Relaxed crystal structures

BiCdO2I (C2/m), relaxed in r2SCAN+rVV10:
{"group": "C2/m", "cell": {"a": 13.167, "b": 5.762, "c": 5.54, "beta": 95.46}, "sites": [["Bi", "4i", 0.0843, 0, 0.2676], ["Cd", "4i", 0.4259, 0, 0.2292], ["O", "4g", 0, 0.232, 0], ["O", "4h", 0, 0.2371, 0.5], ["I", "4i", 0.2658, 0, 0.7753]]}

Pb3CdO4Br2 (I-4m2), relaxed in r2SCAN+rVV10:
{"group": "I-4m2", "cell": {"a": 3.867, "c": 28.625}, "sites": [["Pb", "2a", 0, 0, 0], ["Pb", "4e", 0, 0, 0.4114], ["Cd", "2c", 0, 0.5, 0.25], ["Br", "4e", 0, 0, 0.1894], ["O", "4f", 0, 0.5, 0.0461], ["O", "4f", 0, 0.5, 0.9539]]}

BiCdO2I (C2/m), relaxed in r2SCAN+rVV10:
{"group": "C2/m", "cell": {"a": 13.926, "b": 4.033, "c": 7.774, "beta": 90.9}, "sites": [["Bi", "4i", 0.3407, 0, 0.8895], ["Cd", "4i", 0.3112, 0, 0.3684], ["O", "4i", 0.768, 0, 0.8967], ["O", "4i", 0.7244, 0, 0.3573], ["I", "4i", 0.0399, 0, 0.7424]]}
